Relaxed point defects in KDyZnSe3 (Cmcm)

Each is one defect in a periodic cell, named by the atoms that it adds and removes. Nearby atoms may have rearranged, and its site needn't be the most stable one. Unless it was free, the lattice is the bulk crystal's, which may come from another functional.

Se in place of one K atom (Dy8K7Se25Zn8, charge +2, atomic moments summing to 0.7 μB), relaxed in r2SCAN+rVV10:
48
Lattice="-6.1352 7.2098 0 -10.2253 -7.2098 0 2.0451 7.2098 10.8369" pbc="T T T"
Se -8.137 -5.313 0.634
Se -10.233 1.895 0.664
Se -6.172 1.901 0.652
Se -1.864 2.034 0.858
Se -8.237 -0.954 2.699
Se -12.284 -0.903 2.696
Se -4.174 -0.923 2.705
Zn -2.074 0.258 2.712
Zn -10.214 0.572 2.7
Zn -6.28 0.608 2.697
Zn -14.338 0.699 2.698
Se -0.913 3.194 2.706
K -12.367 3.674 2.706
K -8.237 3.693 2.704
K -4.237 3.713 2.686
Se -6.099 6.3 2.698
Se -1.861 2.039 4.558
Se -10.232 1.891 4.737
Se -6.163 1.903 4.741
Se -14.257 1.885 4.77
Dy -8.238 0.005 5.405
Dy -4.266 -0.034 5.412
Dy -5.944 7.168 5.444
Dy -12.217 0.006 5.458
Se -8.186 5.512 5.936
Se -12.302 5.346 6.08
Se -4.017 5.304 6.133
Se 0.006 5.33 6.165
K -10.169 3.582 7.909
Se -10.205 8.203 8.047
Se -8.165 0.964 8.145
K -6.147 3.573 8.053
Zn -12.253 6.683 8.107
Zn -8.17 6.692 8.054
Zn -4.077 6.672 8.145
Se -6.118 8.173 8.096
Zn 0.012 6.683 8.17
Se -2.025 8.192 8.185
K -4.095 10.778 8.191
K -1.981 3.58 8.33
Se -12.196 5.318 10.118
Se -8.178 5.342 10.067
Se -4.121 5.337 10.169
Se 0.006 5.509 10.297
Dy -14.132 7.174 10.793
Dy -10.172 7.228 10.781
Dy -6.193 7.216 10.831
Dy -2.219 7.17 10.827

Se in place of one K atom (Dy8K7Se25Zn8, charge -2, atomic moments summing to 0.7 μB), loosely relaxed in r2SCAN+rVV10:
48
Lattice="-6.1352 7.2098 0 -10.2253 -7.2098 0 2.0451 7.2098 10.8369" pbc="T T T"
Dy -4.142 -0.056 0.099
Dy -6.102 7.185 0.103
Dy -12.126 -0.475 0.161
Dy -8.381 -0.478 0.182
Se -14.187 1.665 0.616
Se -10.238 1.608 0.703
Se -6.27 1.705 0.671
Se -2.079 1.774 0.682
Se -10.262 -2.336 1.366
K -12.379 3.59 2.573
K -8.217 3.628 2.574
K -3.998 3.654 2.611
Se -4.1 -0.926 2.8
Zn -10.254 0.319 2.771
Zn -6.105 0.638 2.813
Zn -2.031 0.593 2.776
Zn -14.425 0.761 2.817
Se -6.14 6.305 2.805
Se -7.98 -0.897 2.988
Se -12.538 -0.827 2.973
Se -10.239 1.912 4.703
Se -6.112 2.029 4.808
Se -2.064 1.964 4.782
Se -14.362 2.048 4.876
Dy -8.185 0.119 5.523
Dy -4.104 0.116 5.468
Dy -2.095 7.339 5.518
Dy -6.126 7.364 5.472
Se -8.181 5.45 5.903
Se -12.292 5.445 6.14
Se -4.11 5.44 6.153
Se -0.026 5.472 6.175
K -10.297 3.481 7.773
K -6.064 3.487 7.843
Zn -8.181 6.826 7.901
K -2.033 3.548 8.083
K -4.146 10.779 8.08
Se -8.171 0.972 8.249
Zn -12.249 6.649 8.23
Zn -4.138 6.657 8.231
Zn -0.019 6.701 8.234
Se -10.237 8.144 8.24
Se -6.139 8.157 8.259
Se -2.093 8.182 8.263
Se -8.202 5.085 9.497
Se -12.324 5.174 10.156
Se -4.076 5.19 10.168
Se -6.144 12.504 10.211

Se in place of one Dy atom (Dy7K8Se25Zn8, charge -1), relaxed in r2SCAN+rVV10:
48
Lattice="-6.1352 7.2098 0 -10.2253 -7.2098 0 2.0451 7.2098 10.8369" pbc="T T T"
Se -6.102 1.846 0.636
Se -10.284 1.867 0.639
Se -8.364 -5.457 0.732
Se -1.898 1.747 0.72
Se -8.196 -0.982 2.628
Zn -10.284 0.507 2.649
Zn -6.095 0.496 2.649
K -8.182 3.611 2.637
Se -12.319 -0.976 2.691
Se -4.064 -1 2.698
K -12.317 3.628 2.712
K -4.07 3.607 2.677
K -10.25 -3.563 2.818
Zn -14.482 0.415 2.765
Zn -1.912 0.412 2.764
Se -6.147 6.059 3.051
Se -10.269 1.857 4.637
Se -6.11 1.852 4.633
Se -2.06 1.848 4.757
Se -14.33 1.851 4.759
Dy -8.189 0.004 5.313
Dy -4.106 -0.006 5.414
Dy -2.061 7.208 5.41
Dy -6.153 7.196 5.512
Se -12.283 5.349 6.073
Se -0.016 5.354 6.067
Se -4.075 5.342 6.189
Se -8.231 5.351 6.198
Se -8.205 1.15 7.77
K -4.09 10.773 8.016
K -2.028 3.576 8.108
Zn -12.442 6.797 8.058
Zn 0.134 6.788 8.06
Se -10.282 8.203 8.129
Se -2.025 8.184 8.127
K -10.274 3.605 8.175
K -6.163 3.593 8.212
Zn -8.247 6.711 8.18
Zn -4.058 6.696 8.173
Se -6.144 8.187 8.196
Se -12.445 5.476 10.111
Se -5.966 12.671 10.101
Se -4.057 5.345 10.189
Se -8.243 5.368 10.198
Dy -10.333 7.23 10.83
Dy -6.149 7.212 10.832
Dy -1.963 7.198 10.833
Se 2.029 7.211 10.832

Se in place of one Dy atom (Dy7K8Se25Zn8, charge -3), loosely relaxed in r2SCAN+rVV10:
48
Lattice="-6.1352 7.2098 0 -10.2253 -7.2098 0 2.0451 7.2098 10.8369" pbc="T T T"
Se -7.578 -4.395 0.237
Se -15.141 0.981 0.654
Se -10.229 1.838 0.71
Se -6.195 1.815 0.655
Se -2.235 1.919 0.707
K -10.209 -3.645 2.377
Zn -1.98 0.498 2.595
K -8.245 3.611 2.56
K -4.164 3.665 2.562
Se -12.275 -0.991 2.712
Se -8.222 -0.999 2.705
Se -4.132 -0.983 2.7
Zn -10.246 0.503 2.703
Zn -6.173 0.491 2.668
Zn -4.254 7.463 2.805
Se -6.29 6.05 2.885
K -12.245 3.677 2.992
Se -10.236 1.817 4.746
Se -6.187 1.844 4.683
Se -2.089 1.847 4.689
Se -4.139 9.006 4.668
Dy -4.139 -0.004 5.391
Dy -6.227 7.182 5.4
Dy -2.057 7.16 5.424
Dy -8.198 -0.048 5.48
Se -12.29 5.295 6.07
Se -8.263 5.336 6.136
Se -4.13 5.337 6.109
Se -0.033 5.308 6.112
K -6.225 3.55 8.002
Se -8.178 0.869 8.095
K -10.152 3.437 8.129
K -2.126 3.541 8.135
Zn -8.273 6.694 8.147
Zn -4.11 6.716 8.104
Se -10.301 8.157 8.061
Se -6.184 8.18 8.122
Se -2.056 8.158 8.095
Zn -12.38 6.543 8.221
Zn 0.076 6.601 8.235
K -4.102 10.778 8.391
Se -12.042 5.111 10.064
Se -4.112 5.414 10.115
Se -6.297 12.421 10.142
Se -8.255 5.416 10.166
Dy -6.196 7.187 10.825
Dy -1.951 7.195 10.82
Dy -10.479 7.341 10.831

Se in place of one Dy atom (Dy7K8Se25Zn8, charge -5), loosely relaxed in r2SCAN+rVV10:
48
Lattice="-6.1352 7.2098 0 -10.2253 -7.2098 0 2.0451 7.2098 10.8369" pbc="T T T"
Dy -12.386 0.022 0.002
Dy -8.193 0.054 0.023
Se -6.106 1.812 0.56
Se -8.027 -5.185 0.72
Se -10.258 1.805 0.756
Se -2.633 2.368 1.133
K -8.047 3.773 2.19
K -10.241 -3.567 2.524
Zn -1.951 0.625 2.54
Zn -5.991 0.496 2.551
Zn -14.379 0.621 2.616
Se -8.135 -0.977 2.687
Se -3.994 -1.022 2.704
Zn -10.214 0.48 2.733
K -12.211 3.677 2.744
Se -6.129 6.367 2.745
Se -12.288 -0.936 2.766
K -4.192 3.93 3.223
Se -6.038 1.803 4.539
Se -14.317 1.902 4.735
Se -10.174 1.906 4.683
Se -2.05 1.809 4.767
Dy -8.096 0.048 5.438
Dy -10.222 7.117 5.418
Dy -6.15 7.222 5.393
Dy -12.215 0.112 5.464
Se -10.164 -1.799 6.118
Se -12.256 5.308 6.118
Se -8.14 5.305 6.144
Se -4.088 5.429 6.13
K -2.11 3.379 7.448
Se -7.717 1.369 7.671
Se -10.162 8.149 8.107
Se -6.156 8.167 8.121
Se -2.126 8.176 8.103
Zn -12.394 6.743 8.191
Zn -8.186 6.652 8.151
Zn -4.082 6.728 8.216
K -5.95 3.707 8.363
Zn -0.001 6.101 8.446
K -4.078 10.799 8.517
K -10.021 3.078 8.925
Se -7.026 11.655 9.945
Se -12.123 5.331 10.084
Se -8.153 5.385 10.21
Se -4.162 5.448 10.234
Se 0.971 7.26 10.209
Dy -1.715 7.141 10.777

Se in place of one Dy atom (Dy7K8Se25Zn8, charge -2, atomic moments summing to 0.7 μB), loosely relaxed in r2SCAN+rVV10:
48
Lattice="-6.1352 7.2098 0 -10.2253 -7.2098 0 2.0451 7.2098 10.8369" pbc="T T T"
Se -7.691 -4.506 0.192
Se -15.225 0.869 0.563
Se -6.158 1.825 0.654
Se -10.213 1.87 0.696
Se -2.155 1.914 0.713
K -10.229 -3.617 2.528
Zn -1.986 0.486 2.627
K -8.237 3.592 2.593
Se -12.284 -0.972 2.688
Se -8.217 -0.982 2.691
Se -4.119 -0.985 2.701
Zn -10.244 0.525 2.699
Zn -6.154 0.498 2.668
K -4.133 3.622 2.651
Zn -4.282 7.436 2.768
K -12.257 3.675 2.931
Se -6.297 6.022 2.883
Se -14.379 1.788 4.613
Se -10.246 1.835 4.734
Se -6.176 1.831 4.694
Se -2.085 1.827 4.712
Dy -4.134 -0.025 5.393
Dy -6.22 7.158 5.402
Dy -2.058 7.183 5.422
Dy -8.212 -0.036 5.463
Se -12.297 5.291 6.112
Se -8.271 5.317 6.144
Se -4.11 5.339 6.105
Se -0.041 5.32 6.094
K -6.207 3.529 7.918
Se -8.203 0.912 8.068
K -2.101 3.544 8.121
Zn -8.25 6.686 8.134
Zn -4.105 6.688 8.119
Se -10.283 8.151 8.072
Se -6.17 8.163 8.121
Se -2.064 8.162 8.101
K -10.201 3.483 8.239
Zn -12.378 6.628 8.177
Zn 0.073 6.613 8.219
K -4.124 10.786 8.321
Se -4.116 5.376 10.139
Se -6.263 12.434 10.131
Se -12.185 5.306 10.175
Se -8.248 5.413 10.173
Dy -6.161 7.204 10.823
Dy -1.936 7.175 10.814
Dy -10.336 7.328 10.834

Se in place of one Dy atom (Dy7K8Se25Zn8, charge -4, atomic moments summing to 0.7 μB), loosely relaxed in r2SCAN+rVV10:
48
Lattice="-6.1352 7.2098 0 -10.2253 -7.2098 0 2.0451 7.2098 10.8369" pbc="T T T"
Dy -12.346 0.034 0.03
Dy -8.173 0.066 0.047
Se -8.022 -5.207 0.72
Se -6.075 1.833 0.652
Se -10.23 1.826 0.781
Se -2.347 2.215 0.842
K -8.1 3.726 2.415
K -10.207 -3.555 2.473
Zn -1.921 0.64 2.543
Zn -14.379 0.607 2.62
Se -8.129 -0.953 2.741
Se -4.005 -0.972 2.738
Zn -6.037 0.513 2.657
K -12.214 3.685 2.738
Se -12.268 -0.949 2.767
Zn -10.206 0.489 2.757
K -4.179 3.809 2.818
Se -6.121 6.341 2.778
Se -6.044 1.876 4.642
Se -14.297 1.905 4.738
Se -10.183 1.909 4.727
Se -2.045 1.857 4.704
Dy -12.24 0.081 5.434
Dy -10.207 7.175 5.445
Dy -6.13 7.254 5.387
Dy -8.09 0.099 5.521
Se -10.162 -1.808 6.097
Se -4.098 5.416 6.1
Se -12.245 5.358 6.156
Se -8.132 5.356 6.159
K -2.103 3.383 7.439
Se -7.902 1.241 7.915
Se -2.063 8.139 8.133
Se -10.162 8.181 8.133
Se -6.113 8.21 8.137
Zn -8.146 6.71 8.173
Zn -4.091 6.701 8.183
K -10.131 3.449 8.331
K -6.01 3.635 8.34
Zn -0.222 6.286 8.297
Zn -12.361 6.748 8.257
K -4.133 10.893 8.636
Se -7.073 11.702 10.006
Se -12.04 5.305 10.128
Se -8.127 5.403 10.2
Se -4.175 5.438 10.215
Se 0.969 6.615 10.303
Dy -1.763 7.104 10.826

Se in place of one Zn atom (Dy8K8Se25Zn7, charge +1, atomic moments summing to 0.7 μB), relaxed in r2SCAN+rVV10:
48
Lattice="-6.1352 7.2098 0 -10.2253 -7.2098 0 2.0451 7.2098 10.8369" pbc="T T T"
Dy -8.096 -0.082 0.024
Se -10.147 2.035 0.533
Se -8.165 -5.335 0.676
Se -6.115 1.842 0.666
Se -2.044 1.889 0.674
Se -10.491 0.843 2.627
K -10.216 -3.51 2.717
Se -12.449 -1.043 2.732
Se -8.001 -1.038 2.697
Se -4.028 -0.968 2.708
Zn -6.07 0.522 2.704
Zn -14.38 0.576 2.718
Zn -2.033 0.57 2.708
K -4.151 3.584 2.709
K -12.266 3.681 2.696
K -8.076 3.688 2.716
Se -6.147 6.281 2.709
Se -6.119 1.834 4.748
Se -2.047 1.882 4.747
Se -14.303 1.879 4.753
Se -10.185 1.969 4.782
Dy -8.1 -0.102 5.38
Dy -10.195 7.188 5.417
Dy -6.158 7.228 5.431
Dy -2.119 7.161 5.458
Se -0.004 5.35 6.041
Se -12.222 5.291 6.121
Se -8.17 5.323 6.133
Se -4.123 5.335 6.09
K -2.028 3.552 7.967
Se -8.183 0.935 8.083
Zn 0.013 6.637 8.096
Zn -12.27 6.659 8.116
Zn -4.087 6.657 8.126
Se -10.213 8.152 8.145
Se -2.029 8.153 8.108
K -4.091 10.741 8.111
K -6.139 3.537 8.154
Zn -8.167 6.637 8.165
Se -6.133 8.142 8.165
K -10.204 3.553 8.291
Se -4.038 5.307 10.134
Se -6.113 12.534 10.129
Se -12.292 5.342 10.16
Se -8.182 5.363 10.232
Dy -8.202 0.019 10.826
Dy -10.301 7.168 10.791
Dy -2.005 7.195 10.833

K in place of one Se atom (Dy8K9Se23Zn8, charge +1), relaxed in r2SCAN+rVV10:
48
Lattice="-6.1352 7.2098 0 -10.2253 -7.2098 0 2.0451 7.2098 10.8369" pbc="T T T"
Dy -12.247 -0.034 0.034
Dy -8.186 0.021 0.048
Se -14.265 1.812 0.667
Se -6.145 1.849 0.724
Se -2.076 1.831 0.662
Se -10.237 1.868 0.715
K -10.205 -3.48 2.021
K -8.17 3.693 2.639
Se -4.1 -0.953 2.725
Zn -14.319 0.522 2.7
Zn -2.04 0.531 2.697
K -12.288 3.706 2.655
K -4.064 3.664 2.667
Se -6.122 6.248 2.709
Se -12.209 -0.942 2.85
Zn -6.134 0.546 2.761
Zn -10.224 0.608 2.783
Se -8.231 -0.919 2.858
Se -14.36 1.915 4.701
Se -6.064 1.945 4.749
Se -2.057 1.795 4.755
Se -10.228 2.021 4.752
K -0.089 4.184 5.364
Dy -10.258 7.142 5.444
Dy -6.123 7.111 5.425
Dy -12.296 0.252 5.512
Dy -8.13 0.271 5.527
Se -8.179 5.31 6.105
Se -12.439 5.369 6.131
Se -3.924 5.378 6.128
Zn 0.001 6.53 7.699
K -10.24 3.552 8.13
K -6.079 3.565 8.095
Zn -8.17 6.68 8.106
Se -10.229 8.11 8.148
Se -6.139 8.175 8.12
Se -8.122 1.036 8.201
Zn -12.308 6.662 8.178
Zn -4.068 6.69 8.168
Se -2.085 8.214 8.198
K -4.018 10.703 8.547
K -2.161 3.455 8.575
Se -0.009 5.396 10.007
Se -8.146 5.35 10.126
Se -12.234 5.333 10.218
Se -4.145 5.359 10.209
Dy -2.039 7.182 10.817
Dy 2.021 7.182 10.796

K in place of one Se atom (Dy8K9Se23Zn8, charge +3), relaxed in r2SCAN+rVV10:
48
Lattice="-6.1352 7.2098 0 -10.2253 -7.2098 0 2.0451 7.2098 10.8369" pbc="T T T"
Dy -12.216 -0.035 0.021
Dy -8.203 0.024 0.028
Dy -6.04 7.112 0.037
Dy -4.166 -0.08 0.06
Se -2.045 1.734 0.538
Se -8.142 -5.397 0.596
Se -6.133 1.846 0.686
Se -10.224 1.875 0.756
K -10.243 -3.493 2.031
K -4.015 3.655 2.534
Zn -2.02 0.498 2.624
Zn -14.368 0.56 2.643
K -12.302 3.7 2.603
Se -4.083 -1 2.71
Zn -6.085 0.541 2.711
K -8.158 3.652 2.708
Se -6.109 6.208 2.702
Se -8.199 -0.911 2.836
Zn -10.216 0.589 2.796
Se -12.252 -0.89 2.858
Se -14.55 2.065 4.586
Se -2.069 1.779 4.671
Se -5.949 1.972 4.694
Se -10.202 1.854 4.875
Dy -7.916 0.324 5.383
Dy -12.558 0.463 5.362
Dy -10.203 7.1 5.431
Dy -6.173 7.118 5.406
K -0.385 4.304 5.602
Se -12.452 5.334 6.099
Se -8.153 5.275 6.091
Se -3.88 5.421 6.081
Se -8.092 0.974 8.132
K -10.198 3.579 8.113
K -6.069 3.556 8.086
Zn -8.16 6.654 8.101
Se -10.238 8.071 8.118
Se -6.131 8.175 8.094
Se -2.074 8.181 8.118
Zn -12.245 6.555 8.17
Zn -4.11 6.625 8.158
Zn 0.029 7.154 8.51
K -3.967 10.656 8.582
K -2.212 3.358 8.703
Se -0.002 5.324 9.982
Se -8.133 5.344 10.125
Se -12.182 5.279 10.223
Se -4.173 5.336 10.197

K in place of one Se atom (Dy8K9Se23Zn8, charge -1), loosely relaxed in r2SCAN+rVV10:
48
Lattice="-6.1352 7.2098 0 -10.2253 -7.2098 0 2.0451 7.2098 10.8369" pbc="T T T"
Dy -12.258 -0.051 0.085
Dy -8.176 -0.023 0.097
Se -8.139 -5.32 0.594
Se -6.158 1.904 0.662
Se -2.08 1.904 0.657
Se -10.213 1.625 1.039
K -10.187 -3.395 2.067
Zn -14.401 0.576 2.623
Se -7.906 -1.077 2.683
Se -12.531 -1.037 2.7
Se -4.053 -0.926 2.686
Zn -6.084 0.559 2.688
Zn -2.042 0.561 2.673
K -12.162 3.586 2.735
K -4.165 3.617 2.695
Se -6.182 6.278 2.657
K -8.205 3.646 2.755
Zn -10.2 -0.016 3.261
Se -14.358 1.938 4.642
Se -2.075 1.807 4.735
Se -6.118 1.904 4.713
Se -10.219 2.325 5.005
Dy -8.361 0.229 5.421
Dy -12.079 0.277 5.384
Dy -10.306 7.152 5.423
Dy -6.069 7.154 5.387
K -0.161 4.162 5.492
Se -12.482 5.42 6.118
Se -8.154 5.377 6.07
Se -3.884 5.422 6.074
Zn -0.01 6.565 7.713
K -6.054 3.59 7.988
K -10.25 3.601 8.061
Zn -12.346 6.715 8.143
Zn -8.157 6.723 8.079
Zn -4.015 6.702 8.113
Se -10.226 8.132 8.132
Se -6.112 8.191 8.098
Se -8.136 1.078 8.155
Se -2.082 8.248 8.16
K -4.017 10.739 8.489
K -8.229 10.508 8.976
Se 0.003 5.45 10.02
Se -8.148 5.347 10.07
Se -4.103 5.379 10.149
Se -12.276 5.372 10.172
Dy -8.199 0.06 10.74
Dy -2.041 7.251 10.767

K in place of one Se atom (Dy8K9Se23Zn8, charge -3), loosely relaxed in r2SCAN+rVV10:
48
Lattice="-6.1352 7.2098 0 -10.2253 -7.2098 0 2.0451 7.2098 10.8369" pbc="T T T"
Dy -12.28 -0.039 0.087
Dy -8.186 -0.008 0.104
Se -8.135 -5.317 0.631
Se -6.148 1.907 0.675
Se -2.081 1.923 0.692
Se -10.215 1.651 1.034
K -10.179 -3.39 2.028
Se -12.519 -1.087 2.681
Se -7.91 -1.073 2.691
Se -4.037 -0.926 2.699
Zn -14.363 0.547 2.65
Zn -6.079 0.544 2.696
Zn -2.025 0.56 2.692
K -4.169 3.598 2.743
Se -6.168 6.283 2.665
K -12.162 3.57 2.786
K -8.206 3.644 2.782
Zn -10.21 0.059 3.277
Se -14.315 1.912 4.651
Se -6.115 1.897 4.709
Se -2.053 1.862 4.726
Se -10.24 2.315 5.034
K -0.027 4.203 5.308
Dy -12.136 0.159 5.397
Dy -10.224 7.19 5.431
Dy -6.074 7.172 5.41
Dy -8.355 0.275 5.453
Se -8.171 5.324 6.104
Se -3.97 5.326 6.148
Se -12.486 5.431 6.14
Zn -0.061 6.413 7.622
K -10.278 3.625 8.032
K -6.071 3.624 8.009
Zn -8.161 6.72 8.067
Zn -4.019 6.681 8.137
Zn -12.384 6.753 8.137
Se -6.118 8.185 8.134
Se -8.126 1.154 8.19
Se -10.227 8.139 8.153
Se -2.083 8.215 8.16
K -4.032 10.747 8.438
K -2.13 3.426 8.692
Se -0.013 5.426 10.026
Se -12.286 5.367 10.148
Se -8.153 5.352 10.072
Se -4.093 5.38 10.196
Dy -8.203 0.047 10.729
Dy -1.988 7.251 10.781

K in place of one Se atom (Dy8K9Se23Zn8, charge +2, atomic moments summing to 0.5 μB), relaxed in r2SCAN+rVV10:
48
Lattice="-6.1352 7.2098 0 -10.2253 -7.2098 0 2.0451 7.2098 10.8369" pbc="T T T"
Dy -12.236 -0.038 0.029
Dy -8.192 0.021 0.036
Dy -4.101 -0.038 0.013
Se -8.139 -5.395 0.627
Se -2.062 1.804 0.633
Se -6.133 1.845 0.704
Se -10.23 1.868 0.729
K -10.212 -3.483 2.054
K -12.29 3.703 2.623
K -4.046 3.663 2.616
Se -4.086 -0.982 2.709
Zn -14.347 0.545 2.671
Zn -6.107 0.535 2.734
Zn -2.034 0.519 2.676
K -8.156 3.668 2.675
Se -6.121 6.234 2.702
Se -8.217 -0.916 2.844
Zn -10.219 0.603 2.787
Se -12.231 -0.908 2.86
Se -2.07 1.779 4.733
Se -6.016 1.94 4.728
Se -14.454 1.993 4.65
Se -10.213 1.976 4.792
Dy -8.042 0.292 5.45
Dy -12.419 0.384 5.436
Dy -10.232 7.107 5.437
Dy -6.149 7.111 5.418
K -0.262 4.227 5.523
Se -8.163 5.285 6.104
Se -12.45 5.353 6.113
Se -3.884 5.411 6.106
Zn 0.019 6.775 7.989
K -10.215 3.567 8.144
K -6.071 3.556 8.089
Zn -8.164 6.661 8.108
Se -10.238 8.083 8.134
Se -6.133 8.173 8.108
Se -8.136 0.996 8.165
Zn -12.284 6.611 8.172
Zn -4.073 6.675 8.16
Se -2.044 8.202 8.163
K -3.986 10.671 8.551
K -2.192 3.389 8.66
Se -0.002 5.364 9.971
Se -8.139 5.344 10.134
Se -12.225 5.314 10.225
Se -4.143 5.362 10.198
Dy -4.078 14.378 10.827

K in place of one Se atom (Dy8K9Se23Zn8, charge -2, atomic moments summing to 0.6 μB), relaxed in r2SCAN+rVV10:
48
Lattice="-6.1352 7.2098 0 -10.2253 -7.2098 0 2.0451 7.2098 10.8369" pbc="T T T"
Dy -12.264 -0.05 0.085
Dy -8.18 -0.021 0.095
Se -8.135 -5.319 0.603
Se -6.159 1.909 0.665
Se -2.079 1.91 0.664
Se -10.212 1.628 1.052
K -10.184 -3.4 2.078
Zn -14.394 0.57 2.632
Se -6.18 6.279 2.645
Se -12.534 -1.052 2.686
Se -7.901 -1.079 2.672
Se -4.045 -0.933 2.676
Zn -6.077 0.551 2.687
Zn -2.039 0.555 2.675
K -4.171 3.608 2.722
K -12.156 3.58 2.782
K -8.204 3.643 2.792
Zn -10.202 -0.001 3.277
Se -14.357 1.949 4.633
Se -2.086 1.83 4.716
Se -6.118 1.892 4.706
Se -10.218 2.312 5.041
Dy -8.334 0.231 5.427
Dy -12.134 0.259 5.378
Dy -10.255 7.16 5.419
Dy -6.086 7.168 5.389
K -0.172 4.164 5.474
Se -8.161 5.328 6.095
Se -12.474 5.406 6.133
Se -3.896 5.373 6.104
Zn -0.004 6.539 7.657
K -10.257 3.616 8.049
K -6.045 3.608 7.952
Zn -12.353 6.733 8.129
Zn -8.158 6.712 8.068
Zn -4.011 6.698 8.105
Se -10.221 8.134 8.142
Se -6.117 8.191 8.115
Se -8.122 1.116 8.169
Se -2.086 8.254 8.162
K -4.026 10.755 8.451
K -2.104 3.315 8.952
Se -0.003 5.455 10.009
Se -8.148 5.349 10.076
Se -12.281 5.378 10.159
Se -4.1 5.39 10.156
Dy -8.197 0.062 10.728
Dy -2.029 7.261 10.76

K in place of one Dy atom (Dy7K9Se24Zn8, charge -1, atomic moments summing to 0.6 μB), relaxed in r2SCAN+rVV10:
48
Lattice="-6.1352 7.2098 0 -10.2253 -7.2098 0 2.0451 7.2098 10.8369" pbc="T T T"
Dy -12.279 0.001 -0.001
Se -10.202 1.889 0.683
Se -6.176 1.881 0.677
Se -2.241 1.984 0.729
Se -7.976 -5.223 0.752
K -10.235 -3.576 2.645
Se -8.184 -0.98 2.67
Se -12.271 -0.948 2.715
Se -4.083 -0.934 2.712
Zn -10.229 0.537 2.69
Zn -6.141 0.539 2.691
Zn -14.33 0.6 2.708
Zn -2.037 0.617 2.702
K -8.159 3.708 2.667
K -12.222 3.687 2.818
K -4.16 3.727 2.753
Se -6.144 6.331 2.847
Se -10.206 1.851 4.718
Se -6.146 1.856 4.715
Se -14.295 1.901 4.779
Se -2.076 1.912 4.776
Dy -8.175 -0.051 5.381
Dy -12.273 0.004 5.417
Dy -4.091 0.004 5.417
Dy -6.143 7.27 5.452
Se -12.242 5.307 6.057
Se -0.023 5.32 6.055
Se -8.172 5.363 6.118
Se -4.112 5.367 6.116
Se -8.173 0.888 7.986
K -2.097 3.532 8.014
K -10.157 3.492 8.079
Zn -12.28 6.602 8.13
Zn 0.01 6.623 8.124
Zn -8.178 6.678 8.144
Zn -4.091 6.681 8.144
Se -10.234 8.153 8.121
Se -2.05 8.168 8.119
K -6.159 3.511 8.17
Se -6.135 8.199 8.163
K -4.084 10.795 8.188
Se -12.075 5.235 10.102
Se -0.209 5.234 10.079
Se -8.142 5.338 10.158
Se -4.116 5.331 10.151
K -8.182 0.002 10.835
Dy -6.137 7.215 10.835
Dy -2.039 7.219 10.834

K in place of one Zn atom (Dy8K9Se24Zn7, charge -1), relaxed in r2SCAN+rVV10:
48
Lattice="-6.1352 7.2098 0 -10.2253 -7.2098 0 2.0451 7.2098 10.8369" pbc="T T T"
Dy -6.129 7.196 0.002
Se -10.223 2.013 0.147
Se -8.206 -5.329 0.688
Se -6.118 1.868 0.682
Se -2.048 1.863 0.671
K -10.233 -3.475 2.703
Se -12.512 -1.053 2.708
Se -7.922 -1.087 2.702
Se -4.032 -0.971 2.705
Zn -14.363 0.525 2.709
Zn -6.09 0.504 2.702
Zn -2.038 0.551 2.705
K -10.201 0.747 2.705
K -12.18 3.593 2.711
K -4.136 3.596 2.704
K -8.169 3.651 2.712
Se -6.182 6.242 2.705
Se -14.336 1.886 4.726
Se -6.113 1.86 4.726
Se -2.043 1.863 4.739
Se -10.214 2.011 5.261
Dy -12.276 0.039 5.434
Dy -8.17 0.02 5.439
Dy -10.221 7.178 5.413
Dy -6.127 7.201 5.409
Se -12.275 5.327 6.101
Se -8.166 5.344 6.126
Se -4.086 5.329 6.084
Se -0.001 5.354 6.068
K -2.04 3.536 8.081
K -6.132 3.55 8.146
Zn -12.267 6.628 8.126
Zn -4.087 6.631 8.115
Zn 0.006 6.682 8.103
Se -10.253 8.135 8.084
Se -6.098 8.144 8.088
K -4.088 10.76 8.105
Se -8.143 0.931 8.162
K -10.219 3.535 8.168
Zn -8.17 6.683 8.15
Se -2.074 8.138 8.161
Se -4.093 5.335 10.144
Se -6.12 12.551 10.126
Se -12.263 5.326 10.157
Se -8.175 5.353 10.185
Dy -10.231 7.247 10.812
Dy -6.124 7.236 10.808
Dy -2.044 7.183 10.833

Dy in place of one Se atom (Dy9K8Se23Zn8, charge +1), loosely relaxed in r2SCAN+rVV10:
48
Lattice="-6.1352 7.2098 0 -10.2253 -7.2098 0 2.0451 7.2098 10.8369" pbc="T T T"
Dy -10.217 -7.061 0.072
Dy -8.162 0.227 0.068
Se -8.178 -5.221 0.735
Se -1.974 1.982 0.818
Se -10.284 2.113 0.814
Se -6.267 2.158 0.79
Dy -10.187 4.924 1.164
Zn -5.74 0.052 2.503
Zn -2.43 -0.037 2.605
Se -12.257 -0.856 2.669
Se -8.279 -0.891 2.66
Zn -14.34 0.573 2.736
Se -6.033 6.221 2.663
Zn -10.233 0.611 2.799
K -10.298 -3.538 2.859
K -4.012 3.649 2.88
K -12.594 3.681 3.263
K -7.827 3.617 3.375
Se -5.97 1.575 4.627
Se -2.091 1.636 4.614
Se -10.219 1.904 4.824
Se -4.189 9.02 4.834
Dy -6.186 7.125 5.349
Dy -12.299 -0.003 5.352
Dy -8.118 -0.015 5.37
Dy -10.168 7.022 5.377
Se -12.284 5.239 6.141
Se -4.082 5.324 6.111
Se -0.008 5.383 6.099
Se -8.131 5.214 6.225
K -2.046 3.449 7.74
Zn -4.052 6.772 8.031
Zn -0.053 6.839 8.02
Se -2.069 8.333 8.014
Se -8.169 0.958 8.116
Zn -12.275 6.654 8.115
Se -10.222 8.129 8.053
Se -6.122 8.171 8.117
Zn -8.151 6.678 8.164
K -4.172 10.86 8.226
K -10.162 3.618 8.34
K -6.094 3.564 8.312
Se -0.149 5.555 10.122
Se -12.291 5.436 10.203
Se -3.996 5.578 10.175
Se -8.134 5.531 10.281
Dy -10.287 7.301 10.808
Dy -2.119 7.91 10.758
